Relaxed crystal structures

Na2MgTi(PO4)2(SO4) (Cc), relaxed in r2SCAN+rVV10:
{"group": "Cc", "cell": {"a": 14.961, "b": 8.692, "c": 8.746, "beta": 125.38}, "sites": [["Na", "4a", 0, 0.0734, 0], ["Na", "4a", 0.0804, 0.2608, 0.7526], ["Mg", "4a", 0.2108, 0.2505, 0.1746], ["Ti", "4a", 0.4163, 0.2562, 0.8067], ["P", "4a", 0.164, 0.1059, 0.4759], ["P", "4a", 0.3165, 0.4581, 0.9949], ["S", "4a", 0.4579, 0.0955, 0.4886], ["O", "4a", 0.0467, 0.3315, -0.0112], ["O", "4a", 0.074, 0.1869, 0.4855], ["O", "4a", 0.1538, 0.0657, 0.993], ["O", "4a", 0.1499, 0.1435, 0.296], ["O", "4a", 0.2378, 0.3573, 0.0009], ["O", "4a", 0.2676, 0.4311, 0.3361], ["O", "4a", 0.2765, 0.1743, 0.6478], ["O", "4a", 0.3544, 0.1402, 0.3193], ["O", "4a", 0.3941, 0.4484, 0.6845], ["O", "4a", 0.4017, 0.3543, 0.9893], ["O", "4a", 0.4653, 0.1419, 0.6598], ["O", "4a", 0.4707, 0.0744, 0.9961]]}

Na2InTi(PO4)3 (Cc), relaxed in r2SCAN+rVV10:
{"group": "Cc", "cell": {"a": 15.198, "b": 8.79, "c": 8.739, "beta": 124.7}, "sites": [["Na", "4a", 0, 0.0726, 0], ["Na", "4a", 0.0741, 0.2727, 0.7487], ["In", "4a", 0.218, 0.251, 0.1806], ["Ti", "4a", 0.421, 0.2445, 0.8093], ["P", "4a", 0.1668, 0.1124, 0.4892], ["P", "4a", 0.3299, 0.4568, 1.0118], ["P", "4a", 0.4608, 0.0977, 0.4848], ["O", "4a", 0.0578, 0.3324, 0.0013], ["O", "4a", 0.0766, 0.1904, 0.4925], ["O", "4a", 0.1538, 0.0594, 0.9969], ["O", "4a", 0.1523, 0.1441, 0.306], ["O", "4a", 0.2381, 0.3675, -0.0103], ["O", "4a", 0.2902, 0.4312, 0.3556], ["O", "4a", 0.2759, 0.1768, 0.6564], ["O", "4a", 0.3647, 0.1489, 0.2993], ["O", "4a", 0.3976, 0.452, 0.6988], ["O", "4a", 0.41, 0.3502, 1.0071], ["O", "4a", 0.4546, 0.1527, 0.649], ["O", "4a", 0.4676, 0.077, 0.9889]]}

NaCdIn2(PO4)3 (C2/c), relaxed in r2SCAN+rVV10:
{"group": "C2/c", "cell": {"a": 12.48, "b": 12.949, "c": 6.578, "beta": 115.24}, "sites": [["Na", "4b", 0.5, 0, 0], ["Cd", "4e", 0, 0.264, 0.25], ["In", "8f", 0.2812, 0.6494, 0.37], ["P", "4e", 0, 0.7117, 0.25], ["P", "8f", 0.2428, 0.8901, 0.1356], ["O", "8f", 0.4538, 0.7185, 0.5394], ["O", "8f", 0.0938, 0.6386, 0.236], ["O", "8f", 0.3279, 0.6635, 0.0942], ["O", "8f", 0.1265, 0.401, 0.3167], ["O", "8f", 0.2295, 0.8185, 0.3153], ["O", "8f", 0.3123, 0.4938, 0.3551]]}

NaTl2Cd(PO4)3 (C2/c), relaxed in r2SCAN+rVV10:
{"group": "C2/c", "cell": {"a": 12.516, "b": 13.263, "c": 6.643, "beta": 115.73}, "sites": [["Na", "4b", 0.5, 0, 0], ["Cd", "4e", 0, 0.2685, 0.25], ["Tl", "8f", 0.2896, 0.6402, 0.3885], ["P", "4e", 0, 0.703, 0.25], ["P", "8f", 0.239, 0.8859, 0.1327], ["O", "8f", 0.4595, 0.2716, 0.0419], ["O", "8f", 0.0947, 0.6301, 0.2463], ["O", "8f", 0.3346, 0.6618, 0.1004], ["O", "8f", 0.1312, 0.4, 0.3216], ["O", "8f", 0.2258, 0.8119, 0.3035], ["O", "8f", 0.3174, 0.4846, 0.3384]]}

BaMg3(PO4)2(SO4) (P-3), relaxed in r2SCAN+rVV10:
{"group": "P-3", "cell": {"a": 4.837, "c": 21.917}, "sites": [["Ba", "2d", "1/3", "2/3", 0.1734], ["Mg", "2d", "1/3", "2/3", -0.0042], ["Mg", "2c", 0, 0, 0.3435], ["Mg", "2d", "1/3", "2/3", 0.3506], ["P", "2c", 0, 0, 0.0773], ["P", "2d", "2/3", "1/3", 0.2695], ["S", "2d", "2/3", "1/3", 0.4253], ["O", "2c", 0, 0, 0.1463], ["O", "2d", "2/3", "1/3", 0.2006], ["O", "2d", "2/3", "1/3", 0.4896], ["O", "6g", 0.2975, -0.0123, 0.0538], ["O", "6g", 0.3675, 0.3443, 0.2929], ["O", "6g", 0.9519, 0.325, 0.3987]]}

LiTlBaMg(PO4)2(SO4) (P-3), relaxed in r2SCAN+rVV10:
{"group": "P-3", "cell": {"a": 4.912, "c": 22.121}, "sites": [["Ba", "2d", "1/3", "2/3", 0.1686], ["Mg", "2d", "1/3", "2/3", -0.0049], ["Tl", "2c", 0, 0, 0.3396], ["Li", "2d", "1/3", "2/3", 0.346], ["P", "2c", 0, 0, 0.076], ["P", "2d", "2/3", "1/3", 0.2595], ["S", "2d", "2/3", "1/3", 0.4237], ["O", "2c", 0, 0, 0.1443], ["O", "2d", "2/3", "1/3", 0.1912], ["O", "2d", "2/3", "1/3", 0.4876], ["O", "6g", 0.2934, -0.0138, 0.0527], ["O", "6g", 0.3842, 0.3644, 0.2828], ["O", "6g", 0.9628, 0.357, 0.3974]]}

BaMg3CrO4(PO4)2 (P-3), relaxed in r2SCAN+rVV10:
{"group": "P-3", "cell": {"a": 4.888, "c": 22.073}, "sites": [["Ba", "2d", "1/3", "2/3", 0.1703], ["Mg", "2d", "1/3", "2/3", -0.0046], ["Mg", "2c", 0, 0, 0.3373], ["Mg", "2d", "1/3", "2/3", 0.3434], ["P", "2c", 0, 0, 0.0764], ["P", "2d", "2/3", "1/3", 0.2644], ["Cr", "2d", "2/3", "1/3", 0.421], ["O", "2c", 0, 0, 0.1448], ["O", "2d", "2/3", "1/3", 0.1959], ["O", "2d", "2/3", "1/3", 0.4918], ["O", "6g", 0.2948, -0.0133, 0.053], ["O", "6g", 0.3711, 0.3443, 0.2878], ["O", "6g", 0.9829, 0.3261, 0.394]]}

TlBaMg2VO4(PO4)2 (P-3), relaxed in r2SCAN+rVV10:
{"group": "P-3", "cell": {"a": 5.041, "c": 22.004}, "sites": [["Ba", "2d", "1/3", "2/3", 0.1653], ["Mg", "2d", "1/3", "2/3", -0.0064], ["Tl", "2c", 0, 0, 0.3374], ["Mg", "2d", "1/3", "2/3", 0.3409], ["P", "2c", 0, 0, 0.0756], ["P", "2d", "2/3", "1/3", 0.2542], ["V", "2d", "2/3", "1/3", 0.4225], ["O", "2c", 0, 0, 0.1442], ["O", "2d", "2/3", "1/3", 0.1857], ["O", "2d", "2/3", "1/3", 0.4943], ["O", "6g", 0.287, -0.0158, 0.0522], ["O", "6g", 0.3964, 0.3747, 0.2777], ["O", "6g", -0.0003, 0.3541, 0.3911]]}

LiTlBaMg(PO4)2(SO4) (P-3), relaxed in r2SCAN+rVV10:
{"group": "P-3", "cell": {"a": 4.907, "c": 22.601}, "sites": [["Ba", "2d", "1/3", "2/3", 0.1649], ["Mg", "2d", "1/3", "2/3", -0.0048], ["Tl", "2c", 0, 0, 0.3258], ["Li", "2d", "1/3", "2/3", 0.4343], ["P", "2c", 0, 0, 0.0744], ["P", "2d", "2/3", "1/3", 0.2525], ["S", "2d", "2/3", "1/3", 0.4198], ["O", "2c", 0, 0, 0.1413], ["O", "2d", "2/3", "1/3", 0.1856], ["O", "2d", "2/3", "1/3", 0.4837], ["O", "6g", 0.2936, -0.0139, 0.0516], ["O", "6g", 0.3843, 0.3615, 0.2757], ["O", "6g", 0.9541, 0.336, 0.3973]]}

LiTlBaMgCrO4(PO4)2 (P-3), relaxed in r2SCAN+rVV10:
{"group": "P-3", "cell": {"a": 4.954, "c": 22.097}, "sites": [["Ba", "2d", "1/3", "2/3", 0.1679], ["Mg", "2d", "1/3", "2/3", -0.0053], ["Li", "2c", 0, 0, 0.3242], ["Tl", "2d", "1/3", "2/3", 0.3487], ["P", "2c", 0, 0, 0.0758], ["P", "2d", "2/3", "1/3", 0.2597], ["Cr", "2d", "2/3", "1/3", 0.4273], ["O", "2c", 0, 0, 0.1441], ["O", "2d", "2/3", "1/3", 0.1913], ["O", "2d", "2/3", "1/3", 0.4984], ["O", "6g", 0.2914, -0.0145, 0.0525], ["O", "6g", 0.3709, 0.3365, 0.2827], ["O", "6g", 0.9565, 0.2901, 0.3997]]}

LiTlBaMgMoO4(PO4)2 (P-3), relaxed in r2SCAN+rVV10:
{"group": "P-3", "cell": {"a": 4.983, "c": 22.418}, "sites": [["Ba", "2d", "1/3", "2/3", 0.1647], ["Mg", "2d", "1/3", "2/3", -0.0055], ["Li", "2c", 0, 0, 0.3267], ["Tl", "2d", "1/3", "2/3", 0.3394], ["P", "2c", 0, 0, 0.0745], ["P", "2d", "2/3", "1/3", 0.2551], ["Mo", "2d", "2/3", "1/3", 0.4263], ["O", "2c", 0, 0, 0.1418], ["O", "2d", "2/3", "1/3", 0.1877], ["O", "2d", "2/3", "1/3", 0.5021], ["O", "6g", 0.29, -0.015, 0.0516], ["O", "6g", 0.3695, 0.3293, 0.2781], ["O", "6g", 0.979, 0.2993, 0.3947]]}

LiBaMg2MnO4(PO4)2 (P-3), relaxed in r2SCAN+rVV10:
{"group": "P-3", "cell": {"a": 4.873, "c": 22.246}, "sites": [["Ba", "2d", "1/3", "2/3", 0.1692], ["Mg", "2d", "1/3", "2/3", -0.0045], ["Li", "2c", 0, 0, 0.3117], ["Mg", "2d", "1/3", "2/3", 0.338], ["P", "2c", 0, 0, 0.0759], ["P", "2d", "2/3", "1/3", 0.2629], ["Mn", "2d", "2/3", "1/3", 0.4219], ["O", "2c", 0, 0, 0.1438], ["O", "2d", "2/3", "1/3", 0.1948], ["O", "2d", "2/3", "1/3", 0.4921], ["O", "6g", 0.2955, -0.0131, 0.0527], ["O", "6g", 0.3782, 0.3542, 0.2864], ["O", "6g", 0.9802, 0.3399, 0.3969]]}

LiTlBa2Mg4Cr2O8(PO4)4 (R3), relaxed in r2SCAN+rVV10:
{"group": "R3", "cell": {"a": 4.929, "c": 66.209}, "sites": [["Li", "3a", "1/3", "2/3", 0.0001], ["Tl", "3a", "2/3", "1/3", 0.0001], ["Ba", "3a", "1/3", "2/3", 0.0576], ["Ba", "3a", "1/3", "2/3", -0.0574], ["Mg", "3a", 0, 0, 0.1126], ["Mg", "3a", 0, 0, -0.1127], ["Mg", "3a", "1/3", "2/3", 0.1148], ["Mg", "3a", "1/3", "2/3", -0.1144], ["P", "3a", 0, 0, 0.0273], ["P", "3a", 0, 0, -0.0271], ["P", "3a", "2/3", "1/3", 0.0885], ["P", "3a", "2/3", "1/3", -0.0884], ["Cr", "3a", "2/3", "1/3", 0.1403], ["Cr", "3a", "2/3", "1/3", -0.1402], ["O", "3a", 0, 0, 0.0501], ["O", "3a", 0, 0, -0.0499], ["O", "3a", "2/3", "1/3", 0.0656], ["O", "3a", "2/3", "1/3", -0.0655], ["O", "3a", "2/3", "1/3", 0.1639], ["O", "3a", "2/3", "1/3", -0.1638], ["O", "9b", 0.2825, -0.029, 0.0194], ["O", "9b", 0.0288, -0.2826, -0.0192], ["O", "9b", 0.3733, 0.3451, 0.0963], ["O", "9b", -0.3439, -0.3726, -0.0962], ["O", "9b", 0.981, 0.3257, 0.1314], ["O", "9b", -0.329, 0.0173, -0.1313]]}

LiTlBa2Mg4Cr2O8(PO4)4 (R3), relaxed in r2SCAN:
{"group": "R3", "cell": {"a": 4.942, "c": 67.565}, "sites": [["Li", "3a", "1/3", "2/3", 0], ["Tl", "3a", "2/3", "1/3", 0], ["Ba", "3a", "1/3", "2/3", 0.0573], ["Ba", "3a", "1/3", "2/3", -0.0572], ["Mg", "3a", 0, 0, 0.1122], ["Mg", "3a", 0, 0, -0.1123], ["Mg", "3a", "1/3", "2/3", 0.1141], ["Mg", "3a", "1/3", "2/3", -0.114], ["P", "3a", 0, 0, 0.0267], ["P", "3a", 0, 0, -0.0267], ["P", "3a", "2/3", "1/3", 0.0884], ["P", "3a", "2/3", "1/3", -0.0884], ["Cr", "3a", "2/3", "1/3", 0.1393], ["Cr", "3a", "2/3", "1/3", -0.1393], ["O", "3a", 0, 0, 0.0491], ["O", "3a", 0, 0, -0.049], ["O", "3a", "2/3", "1/3", 0.066], ["O", "3a", "2/3", "1/3", -0.066], ["O", "3a", "2/3", "1/3", 0.1624], ["O", "3a", "2/3", "1/3", -0.1624], ["O", "9b", 0.2826, -0.0275, 0.0191], ["O", "9b", 0.0275, -0.2826, -0.019], ["O", "9b", 0.3736, 0.3443, 0.096], ["O", "9b", -0.3436, -0.3732, -0.096], ["O", "9b", 0.9811, 0.327, 0.1306], ["O", "9b", -0.3289, 0.018, -0.1306]]}

LiTlBaMgCrO4(AsO4)(PO4) (P-3), relaxed in r2SCAN:
{"group": "P-3", "cell": {"a": 5.038, "c": 22.575}, "sites": [["Ba", "2d", "1/3", "2/3", 0.1716], ["Mg", "2d", "1/3", "2/3", -0.0039], ["Li", "2c", 0, 0, 0.3218], ["Tl", "2d", "1/3", "2/3", 0.3494], ["As", "2c", 0, 0, 0.0762], ["P", "2d", "2/3", "1/3", 0.2622], ["Cr", "2d", "2/3", "1/3", 0.4254], ["O", "2c", 0, 0, 0.1497], ["O", "2d", "2/3", "1/3", 0.1952], ["O", "2d", "2/3", "1/3", 0.4948], ["O", "6g", 0.3152, -0.0124, 0.052], ["O", "6g", 0.3773, 0.3411, 0.2846], ["O", "6g", 0.957, 0.2971, 0.3988]]}

LiTlBa2Mg4W2O8(PO4)4 (R3), relaxed in r2SCAN:
{"group": "R3", "cell": {"a": 4.984, "c": 67.726}, "sites": [["Li", "3a", "1/3", "2/3", 0.0001], ["Tl", "3a", "2/3", "1/3", 0], ["Ba", "3a", "1/3", "2/3", 0.0566], ["Ba", "3a", "1/3", "2/3", -0.0565], ["Mg", "3a", 0, 0, 0.111], ["Mg", "3a", 0, 0, -0.1114], ["Mg", "3a", "1/3", "2/3", 0.1129], ["Mg", "3a", "1/3", "2/3", -0.1126], ["P", "3a", 0, 0, 0.0265], ["P", "3a", 0, 0, -0.0265], ["P", "3a", "2/3", "1/3", 0.0873], ["P", "3a", "2/3", "1/3", -0.0873], ["W", "3a", "2/3", "1/3", 0.1395], ["W", "3a", "2/3", "1/3", -0.1396], ["O", "3a", 0, 0, 0.0488], ["O", "3a", 0, 0, -0.0488], ["O", "3a", "2/3", "1/3", 0.0649], ["O", "3a", "2/3", "1/3", -0.065], ["O", "3a", "2/3", "1/3", 0.1647], ["O", "3a", "2/3", "1/3", -0.1648], ["O", "9b", 0.2813, -0.0265, 0.0189], ["O", "9b", 0.0264, -0.2813, -0.0188], ["O", "9b", 0.3767, 0.3448, 0.095], ["O", "9b", -0.3432, -0.376, -0.095], ["O", "9b", 1.0002, 0.3269, 0.1295], ["O", "9b", -0.3315, -0.0024, -0.1296]]}

LiTlBa2Mg4W2O8(PO4)4 (R3), relaxed in r2SCAN+rVV10:
{"group": "R3", "cell": {"a": 4.969, "c": 66.59}, "sites": [["Li", "3a", "1/3", "2/3", 0.0001], ["Tl", "3a", "2/3", "1/3", 0.0001], ["Ba", "3a", "1/3", "2/3", 0.0567], ["Ba", "3a", "1/3", "2/3", -0.0565], ["Mg", "3a", 0, 0, 0.111], ["Mg", "3a", 0, 0, -0.1114], ["Mg", "3a", "1/3", "2/3", 0.1131], ["Mg", "3a", "1/3", "2/3", -0.1127], ["P", "3a", 0, 0, 0.0269], ["P", "3a", 0, 0, -0.0268], ["P", "3a", "2/3", "1/3", 0.087], ["P", "3a", "2/3", "1/3", -0.087], ["W", "3a", "2/3", "1/3", 0.1402], ["W", "3a", "2/3", "1/3", -0.1402], ["O", "3a", 0, 0, 0.0496], ["O", "3a", 0, 0, -0.0495], ["O", "3a", "2/3", "1/3", 0.0643], ["O", "3a", "2/3", "1/3", -0.0643], ["O", "3a", "2/3", "1/3", 0.1658], ["O", "3a", "2/3", "1/3", -0.1659], ["O", "9b", 0.2812, -0.028, 0.0191], ["O", "9b", 0.0279, -0.2813, -0.019], ["O", "9b", 0.3763, 0.3455, 0.0949], ["O", "9b", -0.3434, -0.3752, -0.0949], ["O", "9b", -0.0001, 0.3256, 0.1299], ["O", "9b", -0.3319, -0.003, -0.13]]}

LiTlBa2Mg4Mo2O8(PO4)4 (R3), relaxed in r2SCAN+rVV10:
{"group": "R3", "cell": {"a": 4.966, "c": 66.643}, "sites": [["Li", "3a", "1/3", "2/3", 0.0001], ["Tl", "3a", "2/3", "1/3", 0.0001], ["Ba", "3a", "1/3", "2/3", 0.0567], ["Ba", "3a", "1/3", "2/3", -0.0565], ["Mg", "3a", 0, 0, 0.111], ["Mg", "3a", 0, 0, -0.1113], ["Mg", "3a", "1/3", "2/3", 0.1131], ["Mg", "3a", "1/3", "2/3", -0.1127], ["P", "3a", 0, 0, 0.0269], ["P", "3a", 0, 0, -0.0268], ["P", "3a", "2/3", "1/3", 0.087], ["P", "3a", "2/3", "1/3", -0.087], ["Mo", "3a", "2/3", "1/3", 0.14], ["Mo", "3a", "2/3", "1/3", -0.14], ["O", "3a", 0, 0, 0.0496], ["O", "3a", 0, 0, -0.0494], ["O", "3a", "2/3", "1/3", 0.0643], ["O", "3a", "2/3", "1/3", -0.0643], ["O", "3a", "2/3", "1/3", 0.1654], ["O", "3a", "2/3", "1/3", -0.1654], ["O", "9b", 0.2813, -0.028, 0.0191], ["O", "9b", 0.0279, -0.2814, -0.019], ["O", "9b", 0.3761, 0.3454, 0.0949], ["O", "9b", -0.3436, -0.3752, -0.0948], ["O", "9b", -0.0006, 0.3261, 0.1299], ["O", "9b", -0.3311, -0.0019, -0.1299]]}

LiTlBa2Mg4W2O8(PO4)4 (C2), relaxed in r2SCAN:
{"group": "C2", "cell": {"a": 4.981, "b": 8.536, "c": 22.364, "beta": 90.39}, "sites": [["Li", "2a", 0, 0, 0], ["Tl", "2a", 0, 0.6655, 0], ["Ba", "4c", 0.0051, 0.998, 0.1724], ["Mg", "4c", 0.0125, 0.3314, 0.3385], ["Mg", "4c", 0.013, 0.9944, 0.3432], ["W", "4c", 0.0071, 0.6631, 0.4311], ["P", "4c", 0.0022, 0.3316, 0.0805], ["P", "4c", 0.0104, 0.6632, 0.2666], ["O", "2b", 0, 0.5259, 0.5], ["O", "2b", 0, 0.8005, 0.5], ["O", "4c", 0.0032, 0.3309, 0.1481], ["O", "4c", 0.0045, 0.6637, 0.1989], ["O", "4c", 0.1294, 0.1766, 0.0572], ["O", "4c", 0.1313, 0.8142, 0.7098], ["O", "4c", 0.1465, 0.5173, 0.7099], ["O", "4c", 0.1697, 0.4735, 0.0577], ["O", "4c", 0.1784, 0.5045, 0.3922], ["O", "4c", 0.1823, 0.1647, 0.397], ["O", "4c", 0.1852, 0.8192, 0.3922], ["O", "4c", 0.191, 0.1579, 0.7115], ["O", "4c", 0.2075, 0.8457, 0.0572]]}

LiTlBa2Mg4W2O8(PO4)4 (C2), relaxed in r2SCAN+rVV10:
{"group": "C2", "cell": {"a": 4.966, "b": 8.507, "c": 22.11, "beta": 90.45}, "sites": [["Li", "2a", 0, 0, 0], ["Tl", "2a", 0, 0.6654, 0], ["Ba", "4c", 0.0059, 0.9979, 0.1717], ["Mg", "4c", 0.0133, 0.3313, 0.3368], ["Mg", "4c", 0.0139, 0.9944, 0.3419], ["W", "4c", 0.0077, 0.6631, 0.4305], ["P", "4c", 0.0028, 0.3317, 0.0813], ["P", "4c", 0.0111, 0.6631, 0.2643], ["O", "2b", 0, 0.5251, 0.5], ["O", "2b", 0, 0.8013, 0.5], ["O", "4c", 0.004, 0.3309, 0.1495], ["O", "4c", 0.0054, 0.6637, 0.1959], ["O", "4c", 0.1292, 0.1759, 0.0576], ["O", "4c", 0.1306, 0.8147, 0.7118], ["O", "4c", 0.1466, 0.517, 0.7119], ["O", "4c", 0.1717, 0.4735, 0.0581], ["O", "4c", 0.1793, 0.5039, 0.3913], ["O", "4c", 0.1818, 0.1649, 0.396], ["O", "4c", 0.1867, 0.8195, 0.3913], ["O", "4c", 0.1895, 0.1577, 0.7134], ["O", "4c", 0.2073, 0.8464, 0.0576]]}

LiTlBa2Mg4W2O8(PO4)4 (C2), relaxed in r2SCAN+rVV10:
{"group": "C2", "cell": {"a": 4.908, "b": 8.57, "c": 22.153, "beta": 96}, "sites": [["Li", "2a", 0, -0.0034, 0], ["Tl", "2a", 0, 0.6641, 0], ["Ba", "4c", 0.0819, 0.9976, 0.1727], ["Mg", "4c", 0.1583, 0.3313, 0.3389], ["Mg", "4c", 0.1568, 1, 0.3436], ["W", "4c", 0.2105, 0.6685, 0.4348], ["P", "4c", 0.0389, 0.331, 0.0817], ["P", "4c", 0.1217, 0.6654, 0.2661], ["O", "2b", 0, 0.7129, 0.5], ["O", "2b", 0, 0.1433, 0.5], ["O", "4c", 0.0726, 0.3318, 0.1502], ["O", "4c", 0.0952, 0.6663, 0.1974], ["O", "4c", 0.1541, 0.1754, 0.0582], ["O", "4c", -0.0072, 0.8184, 0.289], ["O", "4c", -0.0245, 0.5169, 0.2879], ["O", "4c", 0.1977, 0.4716, 0.0577], ["O", "4c", 0.3332, 0.4994, 0.3967], ["O", "4c", 0.3733, 0.1648, 0.3894], ["O", "4c", 0.3481, 0.8332, 0.3991], ["O", "4c", -0.0691, 0.1608, 0.2912], ["O", "4c", 0.2293, 0.845, 0.0584]]}

LiTlBa2Mg4W2O8(PO4)4 (C2/m), relaxed in r2SCAN+rVV10:
{"group": "I2/m", "cell": {"a": 13.833, "b": 11.261, "c": 6.545, "beta": 89.16}, "sites": [["Ba", "4i", 0.1338, 0, 0.4537], ["Mg", "8j", 0.3696, 0.244, 0.7393], ["Li", "2a", 0, 0, 0], ["Tl", "2d", 0.5, 0, 0], ["W", "4i", 0.2459, 0, 0.9254], ["P", "8j", 0.5658, 0.2494, 0.7532], ["O", "4i", 0.3399, 0, 0.1022], ["O", "4i", 0.1363, 0, 0.0575], ["O", "8j", 0.2474, 0.1273, 0.7578], ["O", "8j", 0.6272, 0.239, 0.5617], ["O", "8j", 0.8707, 0.2398, 0.5572], ["O", "8j", 0.4921, 0.142, 0.7693], ["O", "8j", 0.0045, 0.1403, 0.7512]]}
